Relaxed surfaces of Ta7N12Na3 (C2/m)

Miller indices refer to the conventional cell with roughly a = 5.4 Å, b = 9.3 Å, c = 10.7 Å, beta = 99.6°. A slab's termination, or an adsorbate's site, needn't be the most stable one. Unless it was free, the lattice is the bulk crystal's, which may come from another functional.

A (001) slab (24 N, 6 Na and 14 Ta atoms), relaxed in r2SCAN with the first 29 atoms held:
44
Lattice="5.3628 0 0 0.0192 9.2996 0 0 0 25.4641" pbc="T T F"
Na 4.568 1.657 6.273
Na 2.558 4.715 6.263
Na 4.589 7.708 6.273
N 3.604 0.01 7.916
N 0.873 1.587 7.92
N 3.556 3.124 7.936
N 3.608 6.242 7.889
N 0.932 4.644 7.989
N 0.886 7.762 7.968
Ta 2.598 1.494 8.837
Ta 5.3 3.09 8.936
Ta 5.365 6.151 8.898
Ta 2.652 7.705 8.877
Ta 2.617 4.539 9.215
Ta 5.31 9.214 9.175
N 1.741 0.124 10.172
N 4.603 1.571 10.172
N 1.762 3.045 10.168
N 4.432 4.774 10.172
N 1.931 6.221 10.172
N 4.453 7.695 10.168
Ta 0.922 1.593 11.482
Ta 3.613 6.243 11.482
N 0.082 0.141 12.796
N 2.604 1.615 12.792
N 0.103 3.062 12.792
N 2.773 4.791 12.796
N 5.295 6.265 12.792
N 2.794 7.712 12.792
Ta 4.606 7.95 13.748
Ta 1.91 3.271 13.79
Ta 1.905 0.096 14.029
Ta 4.605 1.695 14.126
Ta 4.565 4.785 14.095
Ta 1.85 6.335 14.058
N 3.651 0.065 15.027
N 0.97 1.602 15.042
N 3.6 3.179 15.047
N 0.975 4.727 14.996
N 0.931 7.843 14.976
N 3.613 6.245 15.075
Na 2.631 1.531 16.695
Na 2.616 4.793 16.7
Na 4.674 7.775 16.701
